Relaxed surfaces of MoBe3N4 (Pmn21)

Miller indices refer to the conventional cell with roughly a = 5.8 Å, b = 5.0 Å, c = 4.7 Å. A slab's termination, or an adsorbate's site, needn't be the most stable one. Unless it was free, the lattice is the bulk crystal's, which may come from another functional.

A (010) slab (12 Be, 4 Mo and 16 N atoms), relaxed in r2SCAN:
32
Lattice="4.6846 0 0 0 5.9087 0 0 0 23.1455" pbc="T T F"
N 2.963 1.434 7.257
N 2.963 4.475 7.257
Be 4.553 1.453 7.538
Be 4.553 4.456 7.538
Be 2.216 0 7.594
N 0.581 0 7.976
N 0.488 2.954 8.021
Mo 2.359 2.954 8.056
Mo 0.091 0 9.875
N 2.946 2.954 9.892
N 2.988 0 10.009
Be 4.654 2.954 10.025
N 0.644 1.536 10.736
Be 2.406 1.518 10.722
N 0.644 4.373 10.736
Be 2.406 4.391 10.722
Be 0.064 1.436 12.424
N 2.986 1.419 12.41
Be 0.064 4.473 12.424
N 2.986 4.49 12.41
Be 2.312 0 13.121
N 0.645 2.954 13.136
N 0.604 0 13.253
Mo 2.434 2.954 13.271
Mo 0.016 0 15.09
N 2.831 0 15.125
N 2.923 2.954 15.169
Be 2.211 1.502 15.608
Be 4.558 2.954 15.552
Be 2.211 4.407 15.608
N 0.621 1.52 15.888
N 0.621 4.388 15.888

A (110) slab (18 Be, 6 Mo and 24 N atoms), relaxed in r2SCAN:
48
Lattice="4.6846 0 0 0 7.8065 0 0 0 25.6381" pbc="T T F"
N 0.655 7.16 7.365
Be 2.251 7.142 7.607
N 2.988 5.671 7.701
Be 4.604 5.782 7.883
N 0.682 2.282 8.369
Mo 0.049 0.6 8.56
N 2.85 0.574 8.57
Be 2.257 2.109 8.686
N 0.52 5.001 9.257
Mo 2.378 4.98 9.264
N 2.987 3.245 9.626
Be 0.019 3.307 9.569
N 0.577 7.793 10.281
Be 2.322 7.78 10.309
N 2.913 6.157 10.617
Be 4.673 6.216 10.631
N 0.607 2.736 11.165
Be 2.364 2.733 11.195
Be 0.014 1.088 11.478
N 2.934 1.114 11.468
N 0.584 5.634 12.16
Be 2.344 5.583 12.181
Mo 0.036 3.891 12.489
N 2.866 3.88 12.492
Mo 2.378 0.541 13.149
N 0.523 0.553 13.146
N 2.926 6.605 13.478
Be 0.001 6.655 13.457
N 0.592 3.319 14.17
Be 2.356 3.345 14.16
Be 0.022 1.699 14.443
N 2.949 1.696 14.473
Be 2.331 6.022 15.007
N 0.571 6.082 15.021
Be 4.664 4.459 15.329
N 2.92 4.446 15.357
N 0.645 1.187 16.013
Be 2.361 1.125 16.069
N 2.863 7.238 16.381
Mo 0.036 7.259 16.374
Be 4.6 2.323 16.952
Mo 2.391 3.832 17.078
N 0.507 3.858 17.068
N 3.024 2.151 17.269
Be 2.262 6.456 17.755
N 0.646 6.568 17.937
Be 4.594 5.097 18.031
N 2.998 5.079 18.273

A (120) slab (30 Be, 10 Mo and 40 N atoms), relaxed in r2SCAN:
80
Lattice="4.6846 0 0 0 12.8716 0 0 0 27.1701" pbc="T T F"
N 3.012 3.447 7.357
N 0.667 4.945 7.53
Be 4.616 3.468 7.551
Be 2.263 4.856 7.742
N 3.003 0.552 8.442
N 0.542 2.214 8.475
Mo 2.389 2.262 8.592
Be 4.588 0.692 8.685
Mo 0.043 5.788 9.026
N 2.85 5.773 9.028
Be 2.225 12.286 9.335
N 0.671 7.454 9.353
Be 2.25 7.203 9.603
N 2.969 10.84 9.635
N 0.6 12.446 9.711
Be 4.569 10.955 9.901
N 2.908 3.027 10.299
Be 4.584 3.164 10.504
Be 2.31 4.644 10.503
N 0.569 4.7 10.503
N 2.965 8.034 10.838
Be 0.001 8.094 10.792
N 0.508 9.833 11.001
Mo 2.364 9.807 10.991
Mo 0.084 0.354 11.441
N 2.982 0.393 11.573
Be 2.378 2.071 11.639
N 0.611 2.114 11.656
Be 0.009 5.418 11.967
N 2.928 5.433 11.956
N 0.598 7.076 12.149
Be 2.356 7.067 12.175
N 2.941 10.512 12.635
Be 0 10.531 12.687
N 0.638 12.153 12.835
Be 2.399 12.179 12.836
Be 0.014 2.691 13.223
N 2.944 2.654 13.211
N 0.521 4.412 13.41
Mo 2.377 4.408 13.405
Mo 0.035 7.774 13.765
N 2.863 7.769 13.76
Be 2.357 9.49 13.947
N 0.601 9.528 13.959
Be 0.057 0.002 14.334
N 2.981 0.028 14.335
N 0.599 1.669 14.535
Be 2.343 1.65 14.483
Be 0.014 5.114 14.995
N 2.94 5.105 15.021
N 0.586 6.748 15.214
Be 2.352 6.764 15.204
Be 0.036 10.111 15.531
N 2.954 10.068 15.514
N 0.64 11.789 15.597
Mo 2.426 11.827 15.729
N 2.85 2.348 16.169
Mo 0.021 2.375 16.179
N 0.623 4.147 16.332
Be 2.344 4.087 16.378
N 2.912 7.482 16.667
Be 4.652 7.537 16.667
Be 2.241 9.017 16.666
N 0.565 9.155 16.871
Be 2.227 1.226 17.269
N 0.627 1.341 17.535
N 2.942 12.607 17.459
Be 4.592 4.978 17.567
N 3.013 4.728 17.817
Be 4.567 12.767 17.835
N 0.508 6.409 18.142
Mo 2.385 6.394 18.144
Be 2.246 11.489 18.485
Mo 0.047 9.919 18.578
N 2.884 9.967 18.695
N 0.661 11.629 18.728
Be 4.605 7.325 19.428
N 3.009 7.237 19.64
Be 2.274 8.713 19.619
N 0.669 8.735 19.813
